Relaxed point defects in HgSnSCl2 (Cmcm)

Each is one defect in a periodic cell, named by the atoms that it adds and removes. Nearby atoms may have rearranged, and its site needn't be the most stable one. Unless it was free, the lattice is the bulk crystal's, which may come from another functional.

One Cl vacancy (Cl19Hg10S10Sn10, charge +1), loosely relaxed in r2SCAN+rVV10:
49
Lattice="2.1528 6.6541 8.6346 2.1528 -6.6541 8.6346 8.6113 0 -8.6346" pbc="T T T"
S 8.601 -1.106 -6.429
Hg 8.546 0.006 -4.265
S 4.286 1.103 -2.154
Sn 8.63 -3.767 -2.14
S 8.616 1.161 -2.122
Cl 6.503 -1.984 -0.494
Cl 8.647 4.59 -0.463
Hg 4.257 -0.047 -0.01
Hg 8.506 -0.022 -0.025
Hg 10.757 6.588 0.002
Cl 8.62 -4.647 0.474
Cl 6.364 1.995 0.507
Sn 10.761 -2.921 2.036
Sn 4.287 3.702 2.089
Sn 6.477 -2.942 2.193
S 4.302 -1.118 2.182
S 8.639 -1.097 2.155
Sn 8.574 3.716 2.256
Cl 10.779 1.951 3.689
Cl 4.313 -4.641 3.823
Cl 8.608 -4.645 3.834
Cl 2.172 1.973 3.826
Cl 6.462 2.027 3.842
Hg 6.466 -6.636 4.311
Hg 8.609 0.029 4.298
Hg 4.409 -0.019 4.378
Cl 2.172 -1.973 4.812
Cl 6.459 -1.991 4.814
Cl 10.859 -2.04 4.824
Cl 4.178 4.617 4.828
Cl 8.6 4.642 4.806
Sn 2.146 3.132 6.153
Sn 4.297 -3.748 6.482
Sn 8.623 -3.733 6.514
S 8.623 1.1 6.469
S 4.291 1.169 6.51
Sn 6.445 2.932 6.559
Cl 2.119 -1.985 8.12
Cl 6.452 -1.969 8.14
Cl 4.261 4.59 8.17
Hg 4.378 0.004 8.605
Hg 8.675 -0.037 8.622
Cl 4.297 -4.649 9.141
Cl 6.549 1.982 9.137
S 4.29 -1.089 10.75
S 8.629 -1.137 10.809
Sn 4.334 3.759 10.908
Hg 4.288 0.08 12.889
S 4.309 1.09 15.115

One Cl vacancy (Cl19Hg10S10Sn10, charge -1), loosely relaxed in r2SCAN+rVV10:
49
Lattice="2.1528 6.6541 8.6346 2.1528 -6.6541 8.6346 8.6113 0 -8.6346" pbc="T T T"
S 8.563 -1.204 -6.517
Hg 8.513 0.084 -4.467
S 8.539 0.976 -2.232
S 4.297 1.056 -2.206
Sn 8.541 -3.665 -2.041
Cl 6.471 -2.062 -0.561
Cl 8.576 4.542 -0.498
Hg 4.352 -0.056 -0.049
Cl 8.576 -4.684 0.462
Cl 6.392 1.984 0.455
Hg 10.238 1.475 0.634
Sn 10.571 -2.829 2.066
S 4.317 -1.119 2.136
S 8.611 -0.982 2.123
Sn 4.203 3.686 2.076
Sn 6.598 -2.819 2.162
Sn 8.434 3.568 2.257
Cl 8.479 -4.634 3.735
Cl 4.268 -4.692 3.8
Cl 2.196 2.009 3.765
Cl 6.465 2.041 3.774
Cl 10.818 2.007 3.793
Hg 4.419 0.009 4.296
Hg 6.398 6.588 4.284
Hg 8.609 -0.133 4.369
Cl 8.576 4.595 4.745
Cl 10.844 -2.098 4.846
Cl 2.183 -1.976 4.777
Cl 6.358 -2.042 4.835
Cl 4.239 4.654 4.779
Sn 1.872 2.821 6.247
Sn 8.708 -3.871 6.479
Sn 4.284 -3.771 6.517
S 4.25 1.115 6.454
S 8.588 1.071 6.463
Sn 6.359 2.945 6.651
Cl 2.063 -2.042 8.094
Cl 6.326 -1.951 8.13
Cl 4.333 4.554 8.12
Hg 8.624 -0.102 8.576
Hg 4.19 0.014 8.615
Hg 2.167 6.526 8.587
Cl 4.316 -4.727 9.115
Cl 6.45 1.906 9.119
S 8.592 -1.184 10.753
S 4.207 -1.109 10.777
Sn 4.355 3.729 10.927
Hg 4.307 0.004 12.947
S 4.263 1.079 15.132

One Cl vacancy (Cl19Hg10S10Sn10, charge +1), relaxed in HSE06:
49
Lattice="2.1528 6.6541 8.6346 2.1528 -6.6541 8.6346 8.6113 0 -8.6346" pbc="T T T"
S 8.6 -1.115 -6.428
Hg 8.547 0.005 -4.264
S 4.284 1.089 -2.152
Sn 8.626 -3.779 -2.125
S 8.613 1.158 -2.116
Cl 6.5 -1.983 -0.498
Cl 8.649 4.585 -0.455
Hg 4.258 -0.052 -0.005
Hg 8.495 -0.027 -0.023
Hg 10.761 6.589 0.003
Cl 8.623 -4.641 0.466
Cl 6.367 2.004 0.503
Sn 10.76 -2.905 2.036
Sn 4.295 3.72 2.076
Sn 6.469 -2.924 2.186
S 4.304 -1.115 2.185
S 8.643 -1.089 2.154
Sn 8.564 3.737 2.268
Cl 10.785 1.961 3.664
Cl 4.317 -4.643 3.825
Cl 8.608 -4.649 3.839
Cl 2.168 1.982 3.822
Cl 6.458 2.019 3.848
Hg 6.467 -6.64 4.313
Hg 8.619 0.034 4.302
Hg 4.4 -0.016 4.374
Cl 2.166 -1.982 4.815
Cl 6.452 -1.986 4.803
Cl 10.861 -2.049 4.821
Cl 4.175 4.615 4.819
Cl 8.609 4.637 4.802
Sn 2.15 3.119 6.147
Sn 4.302 -3.768 6.48
Sn 8.619 -3.749 6.512
S 8.627 1.097 6.477
S 4.293 1.165 6.507
Sn 6.448 2.912 6.559
Cl 2.116 -1.987 8.123
Cl 6.456 -1.975 8.14
Cl 4.257 4.582 8.176
Hg 4.388 0.002 8.601
Hg 8.672 -0.042 8.627
Cl 4.299 -4.642 9.139
Cl 6.55 1.994 9.132
S 4.283 -1.079 10.75
S 8.628 -1.134 10.812
Sn 4.344 3.787 10.918
Hg 4.282 0.079 12.894
S 4.31 1.09 15.118

One Cl vacancy (Cl19Hg10S10Sn10, charge -1), relaxed in HSE06:
49
Lattice="2.1528 6.6541 8.6346 2.1528 -6.6541 8.6346 8.6113 0 -8.6346" pbc="T T T"
S 8.567 -1.201 -6.514
Hg 8.512 0.093 -4.48
S 8.549 0.99 -2.268
S 4.294 1.05 -2.195
Sn 8.542 -3.681 -2.043
Cl 6.465 -2.068 -0.563
Cl 8.578 4.547 -0.493
Hg 4.36 -0.063 -0.04
Cl 8.575 -4.674 0.459
Cl 6.38 1.982 0.456
Hg 10.216 1.475 0.632
Sn 10.558 -2.812 2.06
S 4.315 -1.117 2.146
Sn 4.2 3.702 2.078
Sn 6.606 -2.807 2.16
S 8.615 -0.981 2.161
Sn 8.417 3.591 2.266
Cl 8.469 -4.642 3.729
Cl 4.262 -4.699 3.811
Cl 2.2 2.006 3.761
Cl 6.457 2.044 3.774
Cl 10.816 2.008 3.792
Hg 4.425 0.009 4.303
Hg 8.613 -0.141 4.393
Cl 8.57 4.601 4.743
Cl 10.856 -2.106 4.848
Cl 2.188 -1.984 4.775
Cl 6.346 -2.036 4.831
Cl 4.239 4.658 4.757
Sn 1.866 2.815 6.227
Sn 8.715 -3.887 6.483
Sn 4.291 -3.794 6.512
S 4.259 1.116 6.455
S 8.585 1.071 6.475
Sn 6.356 2.921 6.643
Cl 2.069 -2.045 8.092
Cl 6.34 -1.972 8.138
Cl 4.333 4.549 8.13
Hg 8.624 -0.113 8.575
Hg 4.209 0.007 8.606
Hg 2.173 6.527 8.592
Cl 4.321 -4.713 9.105
Cl 6.453 1.92 9.112
S 8.582 -1.185 10.758
S 4.214 -1.11 10.773
Sn 4.348 3.751 10.929
Hg 8.544 -0.056 12.918
Hg 4.304 0.002 12.946
S 4.273 1.077 15.133

One Cl vacancy (Cl19Hg10S10Sn10, atomic moments summing to 0.6 μB), relaxed in HSE06:
49
Lattice="2.1528 6.6541 8.6346 2.1528 -6.6541 8.6346 8.6113 0 -8.6346" pbc="T T T"
S 8.593 -1.174 -6.514
Hg 8.528 0.087 -4.438
S 4.289 1.057 -2.175
S 8.584 1.113 -2.24
Sn 8.575 -3.686 -2.018
Cl 6.568 -1.981 -0.499
Cl 8.61 4.523 -0.498
Hg 4.328 -0.07 -0.023
Hg 9.158 0.658 0.35
Cl 8.619 -4.657 0.468
Cl 6.332 1.988 0.471
Sn 10.675 -2.894 2.044
Sn 6.505 -2.861 2.124
Sn 4.285 3.713 2.12
S 4.311 -1.109 2.176
S 8.642 -1.068 2.245
Sn 8.559 3.613 2.302
Cl 10.779 1.976 3.62
Cl 4.306 -4.68 3.81
Cl 8.525 -4.648 3.775
Cl 2.219 1.988 3.784
Cl 6.466 2.021 3.818
Hg 8.64 -0.079 4.426
Hg 4.437 -0.024 4.377
Cl 10.886 -2.101 4.828
Cl 2.163 -1.982 4.788
Cl 6.374 -2.022 4.824
Cl 8.622 4.602 4.767
Cl 4.225 4.661 4.768
Sn 1.921 2.976 6.177
Sn 4.309 -3.795 6.5
Sn 8.646 -3.816 6.503
S 4.273 1.145 6.514
S 8.606 1.09 6.519
Sn 6.371 2.924 6.616
Cl 2.055 -2.024 8.112
Cl 6.41 -1.978 8.14
Cl 4.322 4.557 8.142
Hg 8.656 -0.111 8.616
Hg 4.33 -0.018 8.605
Hg 2.173 6.515 8.559
Cl 4.295 -4.693 9.109
Cl 6.527 1.99 9.132
S 8.635 -1.186 10.792
S 4.239 -1.094 10.754
Sn 4.348 3.762 10.931
Hg 8.573 -0.025 12.925
Hg 4.289 0.074 12.893
S 4.282 1.091 15.105
